Relaxed crystal structures

Ba2YOsO6 (Fm-3m), relaxed in r2SCAN:
{"group": "Fm-3m", "cell": {"a": 8.372}, "sites": [["Ba", "8c", 0.25, 0.25, 0.25], ["Y", "4b", 0.5, 0.5, 0.5], ["Os", "4a", 0, 0, 0], ["O", "24e", 0.2347, 0, 0]]}

YNiO3 (P1), relaxed in r2SCAN:
{"group": "P1", "cell": {"a": 6.116, "b": 6.124, "c": 11.222, "alpha": 90.22, "beta": 90.25, "gamma": 119.94}, "sites": [["Y", "1a", 0, 0, 0], ["Y", "1a", 0.0024, 0.998, 0.501], ["Y", "1a", 0.3322, 0.6658, 0.9726], ["Y", "1a", 0.3348, 0.6619, 0.4523], ["Y", "1a", 0.6644, 0.3311, 0.9524], ["Y", "1a", 0.6678, 0.3305, 0.4714], ["Ni", "1a", 0.0467, 0.7072, 0.7268], ["Ni", "1a", 0.3269, 0.3282, 0.7278], ["Ni", "1a", 0.338, 0.0445, 0.2265], ["Ni", "1a", 0.6486, 0.9845, 0.7282], ["Ni", "1a", 0.6643, 0.6494, 0.2283], ["Ni", "1a", 0.9968, 0.3239, 0.2281], ["O", "1a", 0.005, 0.6914, 0.8881], ["O", "1a", 0.0064, 0.9953, 0.7092], ["O", "1a", 0.0136, 0.0056, 0.2089], ["O", "1a", 0.0166, 0.6514, 0.5659], ["O", "1a", 0.3055, 0.3156, 0.8905], ["O", "1a", 0.3149, 0.0034, 0.3876], ["O", "1a", 0.3266, 0.6636, 0.7463], ["O", "1a", 0.333, 0.6025, 0.2393], ["O", "1a", 0.3529, 0.3589, 0.5655], ["O", "1a", 0.3622, 0.0145, 0.0661], ["O", "1a", 0.6059, 0.2693, 0.7397], ["O", "1a", 0.6402, 0.9866, 0.5656], ["O", "1a", 0.6526, 0.6407, 0.0653], ["O", "1a", 0.666, 0.3283, 0.2466], ["O", "1a", 0.6836, 0.9896, 0.8904], ["O", "1a", 0.6955, 0.6841, 0.3905], ["O", "1a", 0.9895, 0.3499, 0.0659], ["O", "1a", 0.9915, 0.302, 0.3908]]}

YMn2ScO6 (P31m), relaxed in r2SCAN:
{"group": "P31m", "cell": {"a": 5.957, "c": 11.329}, "sites": [["Sc", "1a", 0, 0, 0.28], ["Y", "2b", "1/3", "2/3", 0.2336], ["Y", "1a", 0, 0, 0.7744], ["Sc", "2b", "1/3", "2/3", 0.7338], ["Mn", "3c", 0.3326, 0, 0.001], ["Mn", "3c", 0.6659, 0, 0.5044], ["O", "3c", 0.29, 0, 0.1658], ["O", "3c", 0.656, 0, 0.3398], ["O", "3c", 0.6761, 0, 0.6695], ["O", "3c", 0.3744, 0, 0.8365], ["O", "1a", 0, 0, 0.485], ["O", "1a", 0, 0, 0.9726], ["O", "2b", "1/3", "2/3", 0.0235], ["O", "2b", "1/3", "2/3", 0.522]]}

YCo2ScO6 (P31m), relaxed in r2SCAN:
{"group": "P31m", "cell": {"a": 5.877, "c": 11.349}, "sites": [["Sc", "1a", 0, 0, 0.28], ["Y", "2b", "1/3", "2/3", 0.2351], ["Y", "1a", 0, 0, 0.7757], ["Sc", "2b", "1/3", "2/3", 0.7313], ["Co", "3c", 0.3343, 0, 0], ["Co", "3c", 0.6667, 0, 0.5049], ["O", "3c", 0.2909, 0, 0.1683], ["O", "3c", 0.6567, 0, 0.3457], ["O", "3c", 0.6778, 0, 0.6697], ["O", "3c", 0.3762, 0, 0.8388], ["O", "1a", 0, 0, 0.4923], ["O", "1a", 0, 0, 0.9789], ["O", "2b", "1/3", "2/3", 0.0254], ["O", "2b", "1/3", "2/3", 0.528]]}

YMnScAlO6 (P31m), relaxed in r2SCAN:
{"group": "P31m", "cell": {"a": 5.858, "c": 11.361}, "sites": [["Sc", "1a", 0, 0, 0.28], ["Y", "2b", "1/3", "2/3", 0.2362], ["Y", "1a", 0, 0, 0.7711], ["Sc", "2b", "1/3", "2/3", 0.7335], ["Mn", "3c", 0.3325, 0, 0.0007], ["Al", "3c", 0.6655, 0, 0.5032], ["O", "3c", 0.2892, 0, 0.1652], ["O", "3c", 0.6594, 0, 0.3446], ["O", "3c", 0.6732, 0, 0.663], ["O", "3c", 0.3756, 0, 0.8361], ["O", "1a", 0, 0, 0.4921], ["O", "1a", 0, 0, 0.9706], ["O", "2b", "1/3", "2/3", 0.0236], ["O", "2b", "1/3", "2/3", 0.5141]]}

YMnScGaO6 (P31m), relaxed in r2SCAN:
{"group": "P31m", "cell": {"a": 5.912, "c": 11.47}, "sites": [["Sc", "1a", 0, 0, 0.278], ["Y", "2b", "1/3", "2/3", 0.2351], ["Y", "1a", 0, 0, 0.7762], ["Sc", "2b", "1/3", "2/3", 0.7401], ["Mn", "3c", 0.3323, 0, 0.0032], ["Ga", "3c", 0.6655, 0, 0.5055], ["O", "3c", 0.2898, 0, 0.166], ["O", "3c", 0.6591, 0, 0.3411], ["O", "3c", 0.6728, 0, 0.6716], ["O", "3c", 0.3746, 0, 0.8406], ["O", "1a", 0, 0, 0.4912], ["O", "1a", 0, 0, 0.9738], ["O", "2b", "1/3", "2/3", 0.0256], ["O", "2b", "1/3", "2/3", 0.5199]]}
